Relaxed structures: Im-3m Li(110) on P63/mmc Ti2GaC(0001)

14 cells of Li(110) on 15 of Ti2GaC(0001), with [1-15] along [1-210]; the film is strained by +2.1% and +0.0% in the plane and −0.9% along its normal. The learned potential PET-MAD placed the film on the substrate, for up to three pairs of terminations. DFT then relaxed up to 6 Å on each side of the interface, with the rest of the substrate held and the rest of the film rigid, and the same atoms of each slab alone.

The interface (C30Ga30Li70Ti60), relaxed in r2SCAN+rVV10:
190
Lattice="-4.5966 -7.9615 0 10.7253 -7.9615 0 0 0 38.4" pbc="T T F"
Ga 6.13 -14.154 7.606
Ga 1.534 -11.5 7.606
Ga 4.598 -11.5 7.606
Ga 7.662 -11.5 7.606
Ga -3.063 -8.847 7.606
Ga 0.001 -8.847 7.606
Ga 3.066 -8.847 7.606
Ga 6.13 -8.847 7.606
Ga 9.195 -8.847 7.606
Ga -1.531 -6.193 7.606
Ga 1.534 -6.193 7.606
Ga 4.598 -6.193 7.606
Ga 7.662 -6.193 7.606
Ga 0.001 -3.539 7.606
Ga 3.066 -3.539 7.606
Ti 3.063 -12.384 9.732
Ti 6.127 -12.384 9.732
Ti -1.534 -9.73 9.732
Ti 1.53 -9.73 9.732
Ti 4.595 -9.73 9.732
Ti 7.659 -9.73 9.732
Ti -3.066 -7.077 9.732
Ti -0.002 -7.077 9.732
Ti 3.063 -7.077 9.732
Ti 6.127 -7.077 9.732
Ti 9.191 -7.077 9.732
Ti -1.534 -4.423 9.732
Ti 1.53 -4.423 9.732
Ti 4.595 -4.423 9.732
Ti -0.002 -1.769 9.732
C 4.594 -13.27 10.888
C 7.659 -13.27 10.888
C -0.002 -10.616 10.888
C 3.062 -10.616 10.888
C 6.127 -10.616 10.888
C 9.191 -10.616 10.888
C -1.534 -7.962 10.888
C 1.53 -7.962 10.888
C 4.594 -7.962 10.888
C 7.659 -7.962 10.888
C 10.723 -7.962 10.888
C -0.002 -5.308 10.888
C 3.062 -5.308 10.888
C 6.127 -5.308 10.888
C 1.53 -2.654 10.888
Ti 6.126 -14.154 12.029
Ti 1.53 -11.5 12.029
Ti 4.594 -11.5 12.029
Ti 7.659 -11.5 12.029
Ti -3.067 -8.846 12.029
Ti -0.002 -8.846 12.029
Ti 3.062 -8.846 12.029
Ti 6.126 -8.846 12.029
Ti 9.191 -8.846 12.029
Ti -1.535 -6.192 12.029
Ti 1.53 -6.192 12.029
Ti 4.594 -6.192 12.029
Ti 7.659 -6.192 12.029
Ti -0.002 -3.538 12.029
Ti 3.062 -3.538 12.029
Ga 3.064 -12.384 14.187
Ga 6.129 -12.384 14.187
Ga -1.532 -9.731 14.187
Ga 1.532 -9.731 14.187
Ga 4.597 -9.731 14.187
Ga 7.661 -9.731 14.187
Ga -3.064 -7.077 14.187
Ga 0 -7.077 14.187
Ga 3.064 -7.077 14.187
Ga 6.129 -7.077 14.187
Ga 9.193 -7.077 14.187
Ga -1.532 -4.423 14.187
Ga 1.532 -4.423 14.187
Ga 4.597 -4.423 14.187
Ga 0 -1.769 14.187
Ti 6.118 -14.155 16.366
Ti 1.526 -11.483 16.36
Ti 4.588 -11.499 16.363
Ti 7.648 -11.503 16.367
Ti -3.071 -8.839 16.363
Ti -0.004 -8.827 16.366
Ti 3.058 -8.833 16.362
Ti 6.12 -8.847 16.36
Ti 9.18 -8.846 16.363
Ti -1.542 -6.185 16.369
Ti 1.527 -6.176 16.362
Ti 4.593 -6.181 16.356
Ti 7.651 -6.188 16.36
Ti -0.01 -3.53 16.363
Ti 3.062 -3.523 16.359
C 4.581 -13.27 17.521
C 7.652 -13.277 17.527
C 0.001 -10.596 17.517
C 3.056 -10.602 17.521
C 6.117 -10.627 17.521
C 9.18 -10.613 17.522
C -1.533 -7.953 17.525
C 4.592 -7.958 17.512
C 7.646 -7.962 17.517
C 10.713 -7.962 17.519
C 1.531 -7.936 17.525
C -0.004 -5.291 17.523
C 3.065 -5.291 17.512
C 6.121 -5.297 17.512
C 1.528 -2.643 17.515
Ti 3.044 -12.37 18.629
Ti 6.117 -12.417 18.643
Ti -1.532 -9.725 18.641
Ti 1.528 -9.69 18.639
Ti 4.599 -9.736 18.628
Ti 7.638 -9.739 18.638
Ti -3.074 -7.1 18.646
Ti 3.084 -7.055 18.631
Ti 6.115 -7.07 18.628
Ti 9.171 -7.085 18.632
Ti -0.004 -7.044 18.646
Ti -1.548 -4.418 18.642
Ti 1.544 -4.408 18.634
Ti 4.598 -4.401 18.633
Ti -0.007 -1.773 18.635
Li 5.6 -15.092 21.238
Li 6.217 -11.248 21.228
Li 9.141 -10.398 21.181
Li -0.515 -8.297 21.221
Li 7.242 -8.097 21.203
Li 2.107 -6.864 21.241
Li 5.143 -5.906 21.221
Li -2.519 -5.766 21.209
Li 0.241 -4.682 21.2
Li 3.159 -3.647 21.191
Li 1.306 -1.384 21.203
Li 3.639 -12.913 21.275
Li 1.515 -10.722 21.255
Li 4.125 -9.013 21.271
Li 5.869 -13.261 23.713
Li 3.864 -10.982 23.709
Li 1.859 -8.706 23.707
Li 9.567 -8.713 23.735
Li -2.885 -7.614 23.731
Li -0.12 -6.398 23.722
Li 2.757 -5.295 23.749
Li -2.075 -4.085 23.741
Li 0.797 -3.028 23.731
Li -0.934 -9.925 23.758
Li 6.694 -9.766 23.779
Li 4.725 -7.534 23.797
Li 7.596 -6.463 23.781
Li 5.622 -4.232 23.798
Li 5.397 -14.965 26.159
Li 3.427 -12.69 26.159
Li 6.272 -11.553 26.159
Li 1.457 -10.416 26.159
Li 9.118 -10.416 26.159
Li 4.303 -9.278 26.159
Li -0.513 -8.141 26.159
Li 7.148 -8.141 26.159
Li 2.333 -7.004 26.159
Li -2.483 -5.866 26.159
Li 5.178 -5.866 26.159
Li 0.363 -4.729 26.159
Li 3.208 -3.591 26.159
Li 1.238 -1.317 26.159
Li 5.832 -13.254 28.559
Li 1.017 -12.117 28.559
Li 3.863 -10.979 28.559
Li -0.953 -9.842 28.559
Li 6.708 -9.842 28.559
Li 1.893 -8.705 28.559
Li 9.553 -8.705 28.559
Li -2.923 -7.567 28.559
Li 4.738 -7.567 28.559
Li -0.077 -6.43 28.559
Li 7.584 -6.43 28.559
Li 2.768 -5.293 28.559
Li -2.047 -4.155 28.559
Li 0.798 -3.018 28.559
Li 5.381 -14.952 30.907
Li 3.411 -12.677 30.907
Li 6.256 -11.54 30.907
Li 1.441 -10.402 30.907
Li 9.102 -10.402 30.907
Li 4.286 -9.265 30.907
Li -0.529 -8.128 30.907
Li 7.132 -8.128 30.907
Li 2.316 -6.99 30.907
Li -2.499 -5.853 30.907
Li 5.162 -5.853 30.907
Li 0.346 -4.716 30.907
Li 3.192 -3.578 30.907
Li 1.222 -1.304 30.907

The strained slab of Im-3m Li(110) alone (Li70), relaxed in r2SCAN+rVV10:
70
Lattice="-4.5966 -7.9615 0 10.7253 -7.9615 0 0 0 23.04" pbc="T T F"
Li 5.323 -14.937 6.784
Li 3.375 -12.644 6.775
Li 6.218 -11.507 6.79
Li 1.387 -10.375 6.774
Li 9.065 -10.382 6.782
Li 4.232 -9.247 6.77
Li -0.569 -8.094 6.778
Li 7.074 -8.11 6.78
Li 2.286 -6.962 6.779
Li -2.553 -5.831 6.77
Li 5.128 -5.82 6.772
Li 0.3 -4.701 6.768
Li 3.144 -3.562 6.778
Li 1.186 -1.28 6.778
Li 5.822 -13.241 9.129
Li 1.02 -12.103 9.127
Li 3.856 -10.962 9.13
Li -0.958 -9.832 9.126
Li 6.703 -9.822 9.142
Li 1.882 -8.689 9.132
Li 9.554 -8.699 9.135
Li -2.927 -7.55 9.128
Li 4.727 -7.555 9.122
Li -0.078 -6.411 9.131
Li 7.581 -6.42 9.128
Li 2.769 -5.28 9.134
Li -2.057 -4.145 9.131
Li 0.792 -3.014 9.125
Li 5.402 -14.96 11.524
Li 3.432 -12.686 11.524
Li 6.277 -11.548 11.524
Li 1.462 -10.411 11.524
Li 9.123 -10.411 11.524
Li 4.307 -9.273 11.524
Li -0.508 -8.136 11.524
Li 7.153 -8.136 11.524
Li 2.337 -6.999 11.524
Li -2.478 -5.861 11.524
Li 5.183 -5.861 11.524
Li 0.367 -4.724 11.524
Li 3.213 -3.587 11.524
Li 1.243 -1.312 11.524
Li 5.837 -13.249 13.925
Li 1.022 -12.112 13.925
Li 3.867 -10.975 13.925
Li -0.948 -9.837 13.925
Li 6.713 -9.837 13.925
Li 1.897 -8.7 13.925
Li 9.558 -8.7 13.925
Li -2.918 -7.562 13.925
Li 4.743 -7.563 13.925
Li -0.073 -6.425 13.925
Li 7.588 -6.425 13.925
Li 2.773 -5.288 13.925
Li -2.043 -4.15 13.925
Li 0.803 -3.013 13.925
Li 5.385 -14.947 16.272
Li 3.415 -12.672 16.272
Li 6.261 -11.535 16.272
Li 1.445 -10.398 16.272
Li 9.106 -10.398 16.272
Li 4.291 -9.26 16.272
Li -0.525 -8.123 16.272
Li 7.136 -8.123 16.272
Li 2.321 -6.986 16.272
Li -2.494 -5.848 16.272
Li 5.166 -5.848 16.272
Li 0.351 -4.711 16.272
Li 3.196 -3.573 16.272
Li 1.227 -1.299 16.272

The interface (C30Ga30Li70Ti60), relaxed in r2SCAN+rVV10:
190
Lattice="-4.5966 -7.9615 0 10.7253 -7.9615 0 0 0 35.84" pbc="T T F"
Ti 6.13 -14.154 6.62
Ti 1.533 -11.5 6.62
Ti 4.598 -11.5 6.62
Ti 7.662 -11.5 6.62
Ti -3.063 -8.846 6.62
Ti 0.001 -8.846 6.62
Ti 3.065 -8.846 6.62
Ti 6.13 -8.846 6.62
Ti 9.194 -8.846 6.62
Ti -1.531 -6.192 6.62
Ti 1.533 -6.192 6.62
Ti 4.598 -6.192 6.62
Ti 7.662 -6.192 6.62
Ti 0.001 -3.539 6.62
Ti 3.065 -3.538 6.62
C 4.599 -13.27 7.764
C 0.003 -10.616 7.764
C 3.067 -10.616 7.764
C 6.131 -10.616 7.764
C -1.53 -7.962 7.764
C 1.535 -7.962 7.764
C 4.599 -7.962 7.764
C 7.664 -7.962 7.764
C -3.062 -5.308 7.764
C 0.003 -5.308 7.764
C 3.067 -5.308 7.764
C 6.131 -5.308 7.764
C -1.53 -2.655 7.764
C 1.535 -2.655 7.764
C 0.003 -0.001 7.764
Ti 3.067 -12.384 8.905
Ti 6.132 -12.384 8.905
Ti -1.529 -9.73 8.905
Ti 1.535 -9.73 8.905
Ti 4.6 -9.73 8.905
Ti 7.664 -9.73 8.905
Ti -3.061 -7.076 8.905
Ti 0.003 -7.076 8.905
Ti 3.067 -7.076 8.905
Ti 6.132 -7.076 8.905
Ti 9.196 -7.076 8.905
Ti -1.529 -4.423 8.905
Ti 1.535 -4.423 8.905
Ti 4.6 -4.423 8.905
Ti 0.003 -1.769 8.905
Ga 6.129 -14.154 11.067
Ga 1.532 -11.5 11.067
Ga 4.597 -11.5 11.067
Ga 7.661 -11.5 11.067
Ga -3.064 -8.846 11.067
Ga 0 -8.846 11.067
Ga 3.064 -8.846 11.067
Ga 6.129 -8.846 11.067
Ga 9.193 -8.846 11.067
Ga -1.532 -6.192 11.067
Ga 1.532 -6.192 11.067
Ga 4.597 -6.192 11.067
Ga 7.661 -6.192 11.067
Ga 0 -3.538 11.067
Ga 3.064 -3.538 11.067
Ti 3.063 -12.404 13.235
Ti 6.141 -12.37 13.234
Ti -1.535 -9.741 13.227
Ti 1.535 -9.748 13.235
Ti -3.056 -7.067 13.225
Ti 9.187 -7.087 13.244
Ti 4.589 -4.453 13.231
Ti 4.607 -9.735 13.25
Ti 7.671 -9.735 13.28
Ti 0.016 -7.078 13.264
Ti 3.052 -7.1 13.258
Ti 6.125 -7.091 13.263
Ti -1.509 -4.415 13.286
Ti 1.505 -4.434 13.263
Ti -0.004 -1.774 13.263
C 0.006 -10.651 14.348
C 4.593 -13.274 14.358
C 3.07 -10.638 14.364
C 6.148 -10.608 14.419
C -4.59 -7.957 14.364
C -1.509 -7.962 14.355
C 1.525 -7.995 14.406
C 4.59 -7.965 14.406
C 7.659 -7.971 14.403
C -3.046 -5.297 14.377
C 3.035 -5.335 14.376
C 6.125 -5.333 14.38
C 1.519 -2.653 14.387
C -1.516 -2.646 14.419
C 0.007 -5.308 14.456
Ti 6.137 -14.129 15.474
Ti 1.551 -11.541 15.513
Ti 4.61 -11.514 15.513
Ti 0.001 -8.93 15.524
Ti 3.066 -8.889 15.532
Ti -3.025 -8.809 15.492
Ti -1.535 -6.222 15.529
Ti 4.552 -6.175 15.542
Ti 3.054 -3.561 15.473
Ti 7.67 -11.519 15.564
Ti 6.101 -8.833 15.566
Ti 9.215 -8.82 15.572
Ti 1.527 -6.242 15.579
Ti 7.672 -6.213 15.556
Ti 0.02 -3.509 15.627
Ga -3.199 -6.864 17.617
Ga 4.847 -14.835 17.725
Ga 3.274 -12.401 17.688
Ga 6.128 -12.382 17.722
Ga -1.825 -9.977 17.666
Ga 1.679 -9.849 17.722
Ga -0.647 -7.615 17.744
Ga 1.792 -4.692 17.749
Ga 4.52 -3.997 17.662
Ga 8.981 -10.677 17.777
Ga 4.617 -9.864 17.763
Ga 3.204 -7.325 17.767
Ga 5.939 -6.263 17.819
Ga 0.323 -1.338 17.775
Ga 7.471 -8.505 17.897
Li -1.341 -5.123 18.687
Li 1.144 -6.707 19.539
Li 7.04 -10.645 19.581
Li 1.623 -11.964 19.69
Li -0.15 -9.787 19.686
Li -2.531 -8.258 19.729
Li 5.428 -8.139 19.682
Li 7.803 -6.375 19.726
Li 3.749 -5.617 19.693
Li 1.013 -3.134 19.724
Li 9.451 -8.79 19.764
Li 6.248 -13.938 19.866
Li 4.51 -11.558 19.852
Li 2.9 -9.066 19.858
Li -1.844 -6.238 21.97
Li 5.738 -6.124 22.133
Li 3.773 -3.791 22.103
Li -1.11 -2.887 22.056
Li 6.8 -12.019 22.236
Li 4.907 -9.717 22.229
Li 0.145 -8.453 22.201
Li 7.632 -8.486 22.154
Li 3.012 -7.359 22.217
Li 1.02 -5.094 22.162
Li 5.939 -15.395 22.301
Li 3.997 -13.101 22.291
Li 2.068 -10.762 22.258
Li 1.78 -1.637 22.307
Li 6.433 -13.628 24.613
Li 1.617 -12.491 24.613
Li 4.463 -11.354 24.613
Li -0.353 -10.216 24.613
Li 7.308 -10.216 24.613
Li 2.493 -9.079 24.613
Li -2.323 -7.941 24.613
Li 5.338 -7.941 24.613
Li 0.523 -6.804 24.613
Li 8.184 -6.804 24.613
Li 3.368 -5.667 24.613
Li -1.447 -4.529 24.613
Li 1.398 -3.392 24.613
Li -0.572 -1.117 24.613
Li 5.993 -15.329 27.014
Li 4.023 -13.055 27.014
Li 6.868 -11.917 27.014
Li 2.053 -10.78 27.014
Li 4.898 -9.643 27.014
Li 0.083 -8.505 27.014
Li 7.744 -8.505 27.014
Li 2.928 -7.368 27.014
Li -1.887 -6.231 27.014
Li 5.774 -6.231 27.014
Li 0.958 -5.093 27.014
Li 3.804 -3.956 27.014
Li -1.012 -2.819 27.014
Li 1.834 -1.681 27.014
Li 6.416 -13.615 29.362
Li 1.601 -12.478 29.362
Li 4.446 -11.34 29.362
Li -0.369 -10.203 29.362
Li 7.292 -10.203 29.362
Li 2.476 -9.066 29.362
Li -2.339 -7.928 29.362
Li 5.322 -7.928 29.362
Li 0.506 -6.791 29.362
Li 8.167 -6.791 29.362
Li 3.352 -5.653 29.362
Li -1.463 -4.516 29.362
Li 1.382 -3.379 29.362
Li -0.588 -1.104 29.362
